Relaxed structures from a DFT study of In on Si's site next to interstitial F in Si (Fd-3m)

They can include metastable forms, forms that only their symmetry keeps from distorting, and reference structures, such as a clean host or a free molecule. Many lattices were held, and may come from another functional. Learned potentials proposed many of the starting structures, and made any amorphous part.

A supercell with the defect (1 F, 1 In and 215 Si atoms), relaxed in r2SCAN:
217
Lattice="16.3327 0 0 0 0 16.3327 0 -16.3327 0" pbc="T T T"
In 14.751 -2.508 0.181
Si 6.123 -15.652 0.682
Si 0.71 -15.62 0.686
Si 11.535 -15.618 0.672
Si 3.42 -12.913 0.68
Si 8.842 -12.925 0.683
Si 14.29 -12.918 0.683
Si 0.684 -10.209 0.681
Si 6.144 -10.23 0.679
Si 11.568 -10.206 0.681
Si 3.46 -7.544 0.671
Si 8.827 -7.506 0.681
Si 14.295 -7.49 0.678
Si 0.799 -4.882 0.681
Si 6.125 -4.767 0.68
Si 11.532 -4.798 0.688
Si 3.406 -2.046 0.678
Si 8.834 -2.041 0.682
F 13.775 -1.441 1.79
Si 4.763 -14.289 2.042
Si 15.637 -14.281 2.045
Si 2.044 -11.568 2.042
Si 7.492 -11.574 2.047
Si 12.928 -11.562 2.046
Si 4.799 -8.882 2.044
Si 10.206 -8.846 2.042
Si 15.656 -8.847 2.041
Si 2.129 -6.211 2.042
Si 7.485 -6.127 2.042
Si 12.935 -6.127 2.037
Si 4.765 -3.406 2.041
Si 10.197 -3.39 2.043
Si 2.043 -0.686 2.037
Si 7.48 -0.678 2.045
Si 10.188 -14.269 2.062
Si 15.856 -3.609 2.138
Si 12.651 -0.391 2.395
Si 3.4 -15.654 3.4
Si 8.823 -15.643 3.417
Si 0.679 -12.929 3.404
Si 6.118 -12.926 3.405
Si 11.558 -12.903 3.418
Si 3.403 -10.209 3.405
Si 8.842 -10.201 3.405
Si 14.292 -10.204 3.405
Si 0.683 -7.487 3.404
Si 6.124 -7.486 3.405
Si 11.57 -7.484 3.401
Si 3.404 -4.766 3.404
Si 8.845 -4.763 3.404
Si 14.297 -4.786 3.415
Si 0.698 -2.046 3.415
Si 6.121 -2.043 3.405
Si 14.267 -15.501 3.541
Si 11.434 -2.024 3.526
Si 2.04 -14.293 4.762
Si 7.472 -14.279 4.772
Si 4.76 -11.567 4.766
Si 10.194 -11.552 4.773
Si 15.653 -11.563 4.768
Si 2.042 -8.846 4.765
Si 7.484 -8.842 4.766
Si 12.93 -8.845 4.765
Si 4.764 -6.124 4.765
Si 10.21 -6.123 4.762
Si 15.644 -6.138 4.782
Si 2.053 -3.392 4.78
Si 7.481 -3.403 4.768
Si 12.93 -3.385 4.758
Si 4.762 -0.68 4.765
Si 15.632 -0.676 4.758
Si 12.896 -14.188 4.869
Si 10.117 -0.65 4.857
Si 0.677 -15.657 6.12
Si 6.119 -15.651 6.128
Si 3.401 -12.931 6.124
Si 8.841 -12.925 6.13
Si 0.685 -10.207 6.127
Si 6.123 -10.207 6.126
Si 11.567 -10.201 6.129
Si 3.402 -7.486 6.124
Si 8.847 -7.484 6.124
Si 14.294 -7.499 6.138
Si 0.679 -4.763 6.123
Si 6.124 -4.768 6.127
Si 11.573 -4.761 6.119
Si 3.414 -2.044 6.137
Si 14.284 -2.034 6.132
Si 11.549 -15.634 6.162
Si 14.298 -12.875 6.184
Si 8.799 -2.048 6.177
Si 4.761 -14.289 7.486
Si 10.191 -14.275 7.512
Si 15.655 -14.291 7.49
Si 2.044 -11.57 7.485
Si 7.483 -11.565 7.489
Si 12.923 -11.538 7.516
Si 15.655 -8.85 7.49
Si 4.763 -8.846 7.486
Si 10.206 -8.843 7.487
Si 2.042 -6.125 7.482
Si 7.487 -6.126 7.485
Si 12.932 -6.125 7.484
Si 4.767 -3.405 7.489
Si 10.209 -3.405 7.489
Si 15.652 -3.402 7.484
Si 2.042 -0.681 7.484
Si 7.461 -0.674 7.511
Si 12.926 -0.675 7.494
Si 3.402 -15.652 8.845
Si 0.686 -12.931 8.846
Si 6.123 -12.93 8.849
Si 3.403 -10.209 8.847
Si 8.846 -10.207 8.849
Si 0.684 -7.486 8.844
Si 6.125 -7.487 8.847
Si 11.569 -7.485 8.845
Si 3.402 -4.768 8.844
Si 8.848 -4.769 8.846
Si 14.291 -4.764 8.845
Si 0.681 -2.042 8.845
Si 6.117 -2.045 8.847
Si 8.835 -15.648 8.86
Si 14.291 -15.65 8.851
Si 11.564 -12.919 8.861
Si 14.296 -10.198 8.851
Si 11.566 -2.042 8.85
Si 2.045 -14.29 10.206
Si 7.481 -14.287 10.217
Si 12.93 -14.287 10.208
Si 4.764 -11.569 10.209
Si 10.204 -11.564 10.217
Si 15.658 -11.559 10.194
Si 12.928 -8.859 10.195
Si 2.044 -8.847 10.206
Si 7.486 -8.847 10.209
Si 4.764 -6.127 10.206
Si 10.208 -6.127 10.206
Si 15.655 -6.127 10.202
Si 2.045 -3.405 10.202
Si 7.475 -3.407 10.193
Si 12.93 -3.405 10.206
Si 4.779 -0.678 10.192
Si 10.204 -0.68 10.208
Si 15.655 -0.68 10.207
Si 14.295 -12.908 11.546
Si 14.299 -7.521 11.535
Si 3.44 -2.05 11.531
Si 8.823 -2.044 11.545
Si 0.685 -15.652 11.564
Si 6.123 -15.653 11.573
Si 11.57 -15.654 11.569
Si 3.405 -12.933 11.57
Si 8.847 -12.931 11.575
Si 0.687 -10.213 11.565
Si 6.126 -10.21 11.57
Si 11.569 -10.207 11.573
Si 3.404 -7.488 11.567
Si 8.85 -7.489 11.57
Si 0.683 -4.766 11.566
Si 6.13 -4.771 11.565
Si 11.568 -4.768 11.564
Si 14.294 -2.045 11.565
Si 4.766 -14.291 12.934
Si 10.211 -14.294 12.932
Si 15.652 -14.26 12.897
Si 2.046 -11.572 12.928
Si 7.487 -11.57 12.932
Si 12.933 -11.569 12.928
Si 15.659 -8.857 12.922
Si 4.765 -8.848 12.928
Si 10.209 -8.848 12.933
Si 12.931 -6.184 12.873
Si 2.045 -6.127 12.927
Si 7.489 -6.129 12.928
Si 4.774 -3.408 12.921
Si 10.175 -3.401 12.895
Si 15.656 -3.404 12.926
Si 2.106 -0.68 12.868
Si 7.486 -0.683 12.929
Si 12.934 -0.684 12.924
Si 14.298 -15.616 14.242
Si 14.277 -4.842 14.217
Si 0.766 -2.026 14.211
Si 11.528 -2.047 14.24
Si 3.403 -15.651 14.293
Si 8.85 -15.656 14.293
Si 0.681 -12.929 14.29
Si 6.129 -12.932 14.292
Si 11.574 -12.934 14.293
Si 3.408 -10.214 14.287
Si 8.849 -10.212 14.292
Si 14.292 -10.208 14.289
Si 0.687 -7.498 14.284
Si 6.131 -7.492 14.287
Si 11.567 -7.487 14.294
Si 3.415 -4.771 14.284
Si 8.845 -4.765 14.29
Si 6.124 -2.043 14.289
Si 12.768 -3.572 15.479
Si 15.826 -0.528 15.472
Si 15.655 -11.565 15.65
Si 2.051 -8.858 15.647
Si 4.776 -6.135 15.647
Si 15.663 -6.14 15.644
Si 2.058 -3.412 15.642
Si 7.482 -3.405 15.649
Si 2.061 -14.264 15.661
Si 7.488 -14.294 15.654
Si 12.947 -14.288 15.653
Si 4.775 -11.566 15.65
Si 10.212 -11.571 15.653
Si 7.481 -8.86 15.65
Si 12.931 -8.847 15.65
Si 10.178 -6.146 15.662
Si 4.765 -0.681 15.651
Si 10.205 -0.696 15.653
